Relaxed point defects in TiSi2 (Cmcm)

Each is one defect in a periodic cell, named by the atoms that it adds and removes. Nearby atoms may have rearranged, and its site needn't be the most stable one. Unless it was free, the lattice is the bulk crystal's, which may come from another functional.

One interstitial He atom (HeSi36Ti18), relaxed in r2SCAN with the lattice free:
55
Lattice="5.3069 -6.8002 0 0 13.6004 0 0 0 10.7275" pbc="T T T"
Ti 5.3 -5.387 0.913
Si 3.529 -3.384 0.91
Si 1.754 -0.794 0.896
Si 5.304 -0.794 0.896
Ti 3.529 1.39 0.912
Si 1.751 3.403 0.909
Si 3.529 6.018 0.89
Ti 1.758 8.213 0.913
Si 0 10.203 0.909
Si 5.295 -3.396 2.685
Ti 3.529 -1.398 2.685
Si 1.756 0.782 2.685
Si 5.301 0.782 2.685
Si 3.529 3.398 2.685
Ti 1.764 5.397 2.685
Ti 5.294 5.397 2.685
Si 3.529 7.587 2.685
Si 1.763 10.204 2.685
Ti 5.3 -5.387 4.458
Si 3.529 -3.384 4.461
Si 1.754 -0.794 4.474
Si 5.304 -0.794 4.474
Ti 3.529 1.39 4.458
Si 1.751 3.403 4.462
Si 3.529 6.018 4.48
Ti 1.758 8.213 4.458
Si 0 10.203 4.462
Si 5.289 -3.396 6.244
Si 3.529 3.338 6.175
Si 3.529 7.678 6.212
Si 1.768 10.204 6.244
Ti 3.529 -1.402 6.258
Si 1.758 0.788 6.257
Si 5.3 0.788 6.257
Ti 1.755 5.404 6.25
Ti 5.303 5.404 6.25
Ti 5.293 -5.375 8.049
Si 3.529 -3.371 8.049
Si 1.756 -0.787 8.049
Si 5.301 -0.787 8.049
Ti 3.529 1.388 8.049
Si 1.673 3.353 8.049
He 3.529 4.285 8.049
Si 3.529 6.262 8.049
Ti 1.765 8.225 8.049
Si 0.078 10.153 8.049
Ti 3.529 -1.402 9.84
Si 1.758 0.788 9.841
Si 5.3 0.788 9.841
Ti 1.755 5.404 9.848
Ti 5.303 5.404 9.848
Si 5.289 -3.396 9.854
Si 3.529 3.338 9.923
Si 3.529 7.678 9.886
Si 1.768 10.204 9.854

One interstitial C atom (CSi48Ti24), relaxed in r2SCAN with the lattice free:
73
Lattice="-10.576 0 0 5.288 6.7809 -7.1819 -5.288 -6.7809 -7.1819" pbc="T T T"
Si -1.764 -0.791 -13.466
Ti -10.577 -1.409 -11.667
Ti -7.052 -1.426 -11.692
Ti -3.527 -1.409 -11.667
Si -8.863 0.744 -11.722
Si -5.241 0.744 -11.722
Si -1.764 0.776 -11.674
Ti -7.052 1.395 -10.08
Si -10.571 -3.403 -9.871
Si -7.052 -3.401 -9.877
Si -3.533 -3.403 -9.871
Si -8.811 -0.81 -9.9
Si -5.293 -0.81 -9.9
Si -1.764 -0.791 -9.877
Ti -3.536 1.394 -9.886
Ti 0.008 1.394 -9.886
Si -5.265 3.402 -9.926
Si -1.764 3.383 -9.876
Si 1.737 3.402 -9.926
Si -12.34 -3.406 -8.086
Si -8.811 -3.408 -8.086
Si -5.293 -3.408 -8.086
Ti -10.573 -1.418 -8.086
Ti -7.052 -1.439 -8.086
Ti -3.531 -1.418 -8.086
Si -8.811 0.768 -8.086
Si -5.293 0.768 -8.086
Si -1.764 0.779 -8.086
C -7.052 1.469 -8.086
Si -7.052 3.403 -8.086
Si -3.532 3.36 -8.086
Si 0.004 3.36 -8.086
Ti -5.3 5.328 -8.086
Ti 1.772 5.328 -8.086
Ti -1.764 5.359 -8.086
Ti -12.34 -5.391 -6.292
Ti -8.802 -5.396 -6.306
Ti -5.302 -5.396 -6.306
Si -10.571 -3.403 -6.301
Si -7.052 -3.401 -6.295
Si -3.533 -3.403 -6.301
Si -8.811 -0.81 -6.271
Si -5.293 -0.81 -6.271
Si -1.764 -0.791 -6.295
Ti -3.536 1.394 -6.285
Ti 0.008 1.394 -6.285
Si -1.764 3.383 -6.296
Si -3.535 5.954 -6.308
Si 0.007 5.954 -6.308
Si -5.265 3.402 -6.246
Si 1.737 3.402 -6.246
Ti -7.052 1.395 -6.092
Si -12.34 -3.373 -4.535
Si -8.806 -3.415 -4.504
Si -5.298 -3.415 -4.504
Ti -10.577 -1.409 -4.505
Ti -7.052 -1.426 -4.479
Ti -3.527 -1.409 -4.505
Si -1.764 0.776 -4.498
Si -7.052 3.408 -4.455
Si -3.518 3.366 -4.486
Si -0.01 3.366 -4.486
Si -8.863 0.744 -4.449
Si -5.241 0.744 -4.449
Si -8.823 -0.827 -2.682
Si -5.281 -0.827 -2.682
Si -1.764 -0.791 -2.706
Ti -7.052 1.39 -2.697
Ti -3.514 1.385 -2.683
Ti -0.014 1.385 -2.683
Si -8.821 0.764 -0.904
Si -5.283 0.764 -0.904
Si -1.764 0.773 -0.904

One interstitial H atom (HSi48Ti24), relaxed in r2SCAN with the lattice free:
73
Lattice="10.5829 0.0034 0 5.2893 -6.78 7.134 5.2893 -6.78 -7.1339" pbc="T T T"
Si 7.058 -7.57 -6.238
Si 10.577 -7.568 -6.238
Si 14.107 -7.554 -6.243
Ti 8.818 -8.194 -4.457
Ti 12.342 -8.186 -4.459
Ti 15.866 -8.193 -4.464
Si 14.108 -5.993 -4.453
Si 7.051 -6.003 -4.447
Si 10.577 -6.002 -4.445
Si 8.813 -10.183 -2.674
Si 12.344 -10.176 -2.677
Si 15.865 -10.182 -2.68
Si 7.049 -7.625 -2.692
Si 10.579 -7.599 -2.678
Si 14.105 -7.575 -2.675
Ti 5.289 -5.385 -2.673
Ti 12.347 -5.383 -2.671
Si 3.527 -3.391 -2.67
Si 7.04 -3.37 -2.683
Si 10.585 -3.389 -2.668
Ti 8.801 -5.376 -2.642
Si 10.579 -10.19 -0.89
Si 14.104 -10.192 -0.89
Si 17.629 -10.194 -0.89
Ti 8.811 -8.209 -0.89
Ti 12.343 -8.195 -0.89
Ti 15.855 -8.213 -0.89
Si 6.971 -6.128 -0.89
Si 10.608 -6.045 -0.89
Si 14.106 -6 -0.89
H 8.263 -4.902 -0.89
Si 5.292 -3.401 -0.89
Si 12.352 -3.395 -0.89
Si 8.842 -3.258 -0.89
Ti 3.529 -1.407 -0.89
Ti 7.046 -1.393 -0.89
Ti 10.596 -1.382 -0.89
Ti 10.58 -12.167 0.897
Ti 14.102 -12.167 0.901
Ti 17.63 -12.167 0.899
Si 8.813 -10.183 0.894
Si 12.344 -10.176 0.897
Si 15.865 -10.182 0.901
Si 7.049 -7.625 0.913
Si 10.579 -7.599 0.899
Si 14.105 -7.575 0.896
Ti 5.289 -5.385 0.893
Ti 8.801 -5.376 0.863
Ti 12.347 -5.383 0.892
Si 3.527 -3.391 0.891
Si 7.04 -3.37 0.903
Si 10.585 -3.389 0.889
Si 10.575 -10.183 2.675
Si 14.105 -10.181 2.679
Si 17.635 -10.184 2.679
Ti 8.818 -8.194 2.677
Ti 12.342 -8.186 2.68
Ti 15.866 -8.193 2.685
Si 7.051 -6.003 2.668
Si 10.577 -6.002 2.665
Si 14.108 -5.993 2.673
Si 5.286 -3.403 2.68
Si 8.816 -3.401 2.675
Si 12.346 -3.404 2.676
Si 7.058 -7.57 4.458
Si 10.577 -7.568 4.459
Si 14.107 -7.554 4.463
Ti 5.291 -5.387 4.458
Ti 8.813 -5.387 4.453
Ti 12.34 -5.387 4.456
Si 7.057 -5.994 6.244
Si 10.575 -5.992 6.244
Si 14.107 -5.976 6.244

One interstitial S atom (SSi48Ti24), relaxed in r2SCAN with the lattice free:
73
Lattice="-10.6351 0 0 5.3175 6.7647 -7.2079 -5.3175 -6.7983 -7.2397" pbc="T T T"
Si -8.855 -0.823 -13.51
Si -5.322 -0.823 -13.51
Si -1.771 -0.845 -13.503
Ti -10.625 -1.442 -11.708
Ti -7.088 -1.439 -11.711
Ti -3.552 -1.442 -11.709
Si -8.841 0.744 -11.716
Si -5.335 0.744 -11.716
Si -1.771 0.732 -11.683
Si -10.596 -3.427 -9.955
Si -7.088 -3.41 -9.951
Si -3.581 -3.427 -9.955
Si -8.862 -0.817 -9.896
Si -5.314 -0.817 -9.896
Si -1.771 -0.823 -9.889
Ti -7.088 1.389 -9.862
Ti -3.558 1.384 -9.888
Ti 0.017 1.384 -9.888
Si -1.771 3.379 -9.851
Si -5.225 3.382 -9.747
Si 1.683 3.382 -9.747
Si -12.406 -3.498 -8.383
Si -8.811 -3.448 -8.165
Si -5.365 -3.448 -8.165
Si -7.088 -5.996 -8.088
Ti -10.648 -1.466 -8.099
Ti -7.088 -1.457 -8.094
Ti -3.529 -1.466 -8.099
Si -8.858 0.735 -8.086
Si -5.319 0.735 -8.086
Si -1.771 0.858 -8.149
Ti -5.311 5.361 -8.061
Ti -1.771 5.362 -8.079
Ti 1.769 5.361 -8.061
Si -7.088 3.366 -8.044
Si -3.512 3.37 -8.03
Si -0.03 3.37 -8.03
Ti -12.406 -5.401 -6.395
Ti -8.819 -5.457 -6.29
Ti -5.358 -5.457 -6.29
Si -10.311 -3.504 -6.328
Si -3.866 -3.504 -6.328
Si -7.088 -3.415 -6.289
Si -8.864 -0.834 -6.286
Si -5.313 -0.834 -6.286
Si -1.771 -0.501 -6.281
Ti -7.088 1.37 -6.283
Ti -3.547 1.389 -6.271
Ti 0.005 1.389 -6.271
Si -5.323 3.375 -6.264
Si -1.771 3.394 -6.251
Si 1.781 3.375 -6.264
Si -12.406 -2.774 -6.169
Ti -10.652 -1.464 -4.475
Ti -3.525 -1.464 -4.475
Ti -7.088 -1.435 -4.477
Si -8.862 0.746 -4.488
Si -5.315 0.746 -4.488
Si -7.088 3.359 -4.488
Si -3.541 3.377 -4.487
Si -0.001 3.377 -4.487
Si -8.837 -3.433 -4.427
Si -5.34 -3.433 -4.427
Si -1.771 0.897 -4.424
S -12.406 -3.267 -3.984
Si -8.871 -0.819 -2.68
Si -5.306 -0.819 -2.68
Ti -7.088 1.339 -2.721
Ti -3.548 1.385 -2.674
Ti 0.007 1.385 -2.674
Si -1.771 -0.721 -2.643
Si -8.869 0.758 -0.88
Si -5.308 0.758 -0.88

One interstitial P atom (PSi48Ti24), relaxed in r2SCAN with the lattice free:
73
Lattice="-10.642 0 0 5.321 6.7841 -7.2051 -5.321 -6.776 -7.1975" pbc="T T T"
Si -8.86 -0.791 -13.466
Si -5.326 -0.791 -13.466
Si -1.772 -0.808 -13.463
Ti -10.637 -1.404 -11.666
Ti -7.093 -1.395 -11.654
Ti -3.549 -1.404 -11.666
Si -8.881 0.748 -11.655
Si -5.305 0.748 -11.655
Si -1.772 0.769 -11.653
Si -10.602 -3.393 -9.912
Si -7.093 -3.381 -9.907
Si -3.584 -3.393 -9.912
Si -1.772 -0.784 -9.852
Ti -3.556 1.405 -9.86
Ti 0.012 1.405 -9.86
Si -8.882 -0.814 -9.844
Si -5.304 -0.814 -9.844
Ti -7.093 1.377 -9.816
Si -5.278 3.386 -9.795
Si -1.772 3.402 -9.826
Si 1.734 3.386 -9.795
Si -12.414 -3.473 -8.348
Si -8.818 -3.412 -8.124
Si -5.368 -3.412 -8.124
Ti -7.093 -1.421 -8.064
Si -8.871 0.762 -8.052
Si -5.315 0.762 -8.052
Si -1.772 0.915 -8.128
Ti -5.318 5.373 -8.065
Ti -1.772 5.382 -8.07
Ti 1.774 5.373 -8.065
Ti -10.67 -1.443 -8.041
Ti -3.516 -1.443 -8.041
Si -7.093 3.376 -8.04
Si -3.536 3.4 -8.034
Si -0.008 3.4 -8.034
Ti -8.83 -5.434 -6.257
Ti -5.356 -5.434 -6.257
Si -10.306 -3.463 -6.284
Si -3.88 -3.463 -6.284
Si -7.093 -3.395 -6.259
Si -8.865 -0.811 -6.257
Si -5.321 -0.811 -6.257
Si -1.772 -0.427 -6.261
Ti -7.093 1.387 -6.258
Ti -3.555 1.426 -6.259
Ti 0.012 1.426 -6.259
Si -5.329 3.394 -6.262
Si -1.772 3.426 -6.259
Si 1.785 3.394 -6.262
Ti -12.414 -5.285 -6.221
Si -12.414 -2.671 -6.204
Ti -10.686 -1.478 -4.48
Ti -3.5 -1.478 -4.48
Si -8.872 0.765 -4.467
Si -5.314 0.765 -4.467
Si -7.093 3.376 -4.478
Si -3.542 3.398 -4.487
Si -0.002 3.398 -4.487
Si -8.83 -3.42 -4.4
Si -5.356 -3.42 -4.4
Ti -7.093 -1.42 -4.449
Si -1.772 0.927 -4.399
P -12.414 -3.472 -4.11
Si -8.884 -0.804 -2.668
Si -5.302 -0.804 -2.668
Si -1.772 -0.754 -2.661
Ti -7.093 1.355 -2.701
Ti -3.555 1.399 -2.661
Ti 0.011 1.399 -2.661
Si -8.859 0.774 -0.853
Si -5.327 0.774 -0.853
Si -1.772 0.778 -0.859
